Relaxed surfaces of AgInSeS (I212121)

Miller indices refer to the conventional cell with roughly a = 6.1 Å, b = 6.1 Å, c = 11.8 Å. A slab's termination, or an adsorbate's site, needn't be the most stable one. Unless it was free, the lattice is the bulk crystal's, which may come from another functional.

A (011) slab (6 Ag, 6 In, 6 S and 6 Se atoms), relaxed in r2SCAN+rVV10 with the first 10 atoms held:
24
Lattice="5.8755 0 0 2.9377 6.5241 0 0 0 29.6517" pbc="T T F"
S 1.469 1.358 11.691
Ag 2.938 3.203 12.58
Se 7.386 5.388 13.148
Ag 5.875 1.049 13.715
S 4.407 2.893 14.605
In 5.875 4.823 15.164
Se 1.428 0.281 15.838
In 2.938 2.263 16.512
S 7.344 4.193 17.071
Ag 2.938 6.037 17.961
Se 6.879 2.607 7.357
Ag 2.885 1.217 8.11
Ag 2.546 4.108 8.741
S 7.462 6.471 9.265
In 5.989 1.975 9.672
Se 4.432 3.918 10.489
In 5.878 5.968 11.137
Se 4.413 1.682 18.538
Ag 6.186 3.588 19.234
S 4.585 5.552 19.816
In 2.93 1.072 20.596
In 2.586 5.117 21.135
Se 1.388 2.916 21.52
S 4.543 0.423 22.303

A (102) slab (10 Ag, 10 In, 10 S and 10 Se atoms), relaxed in r2SCAN+rVV10:
40
Lattice="6.0813 0 0 0 16.4729 0 0 0 22.9574" pbc="T T F"
Se 2.906 3.192 6.803
S 3.265 7.147 7.223
S 2.879 15.291 7.238
Se 3.137 11.265 7.385
Ag 3.889 1.012 7.742
In 4.17 4.967 7.96
In 4.248 9.141 8.189
Ag 4.321 13.584 8.159
Se 0.079 1.069 9.206
Ag 2.015 3.025 9.242
Ag 1.686 6.689 9.154
In 1.609 15.419 9.264
In 1.59 11.379 9.445
S 6.037 4.909 9.523
Se 0.328 9.066 9.489
S 0.176 13.365 9.608
In 4.703 0.992 11.306
Ag 4.545 9.174 11.403
S 3.192 2.997 11.479
Se 3.047 6.993 11.455
S 3.055 11.234 11.479
Se 3.047 15.474 11.503
Ag 4.545 13.294 11.555
In 4.703 5.003 11.652
S 0.176 9.103 13.35
S 6.037 1.086 13.434
In 1.59 11.088 13.512
Se 0.328 13.402 13.469
Ag 2.015 2.97 13.715
In 1.609 7.049 13.693
Se 0.079 4.926 13.751
Ag 1.686 15.779 13.803
Ag 4.321 8.883 14.799
In 4.248 13.327 14.769
In 4.17 1.028 14.997
Ag 3.889 4.983 15.215
Se 3.137 11.203 15.573
S 2.879 7.177 15.719
S 3.265 15.321 15.734
Se 2.906 2.803 16.155

A (101) slab (6 Ag, 6 In, 6 S and 6 Se atoms), relaxed in r2SCAN+rVV10 with the first 10 atoms held:
24
Lattice="6.0813 0 0 -3.0407 6.4767 0 0 0 29.5935" pbc="T T F"
Ag 1.52 4.059 11.921
Se 0 1.925 12.436
In -1.52 6.434 13.129
S 3.167 4.478 13.782
In 4.561 2.522 14.435
Se 3.041 0.555 15.128
Ag 1.52 4.897 15.643
S -0.126 3.145 16.4
Ag 1.52 1.394 17.157
Se 3.041 5.736 17.673
Se 0.102 4.657 7.278
S 0.036 0.615 8.367
In 1.127 2.775 8.557
In -1.539 5.266 9.133
Se 3.183 3.174 9.988
Ag 4.664 0.911 10.386
S -0.155 5.796 11.166
In -1.491 3.807 18.371
S 3.22 1.813 18.988
In 1.614 6.379 19.764
Se 0.167 4.255 20.33
Ag 1.309 1.785 20.501
Ag -1.658 5.542 21.385
S 5.718 0.581 21.847

A (110) slab (6 Ag, 6 In, 6 S and 6 Se atoms), relaxed in r2SCAN+rVV10 with the first 8 atoms held:
24
Lattice="7.155 0 0 -2.1582 6.8217 0 0 0 25.0811" pbc="T T F"
Se 0.756 5.917 11.425
Se 5.447 2.552 11.485
Ag 0.87 3.248 11.455
In 3.183 6.795 11.455
S 4.361 5.954 13.48
Ag 4.04 3.456 13.568
In -0.431 6.731 13.568
S 1.756 2.397 13.656
Se 0.785 5.973 6.697
Se 5.397 2.6 7.218
In 0.433 3.789 7.826
Ag 4.976 0.063 7.919
Ag -0.228 6.636 8.998
S 1.896 2.455 9.284
In 4.203 3.397 9.358
S 4.436 5.883 9.503
Se 5.303 2.227 15.629
Se 0.805 5.814 15.642
In 0.521 3.24 15.667
Ag 3.522 6.312 15.854
Ag 1.158 0.026 17.249
In 3.835 3.574 17.234
S 1.699 2.463 17.695
S 4.186 5.722 18.177
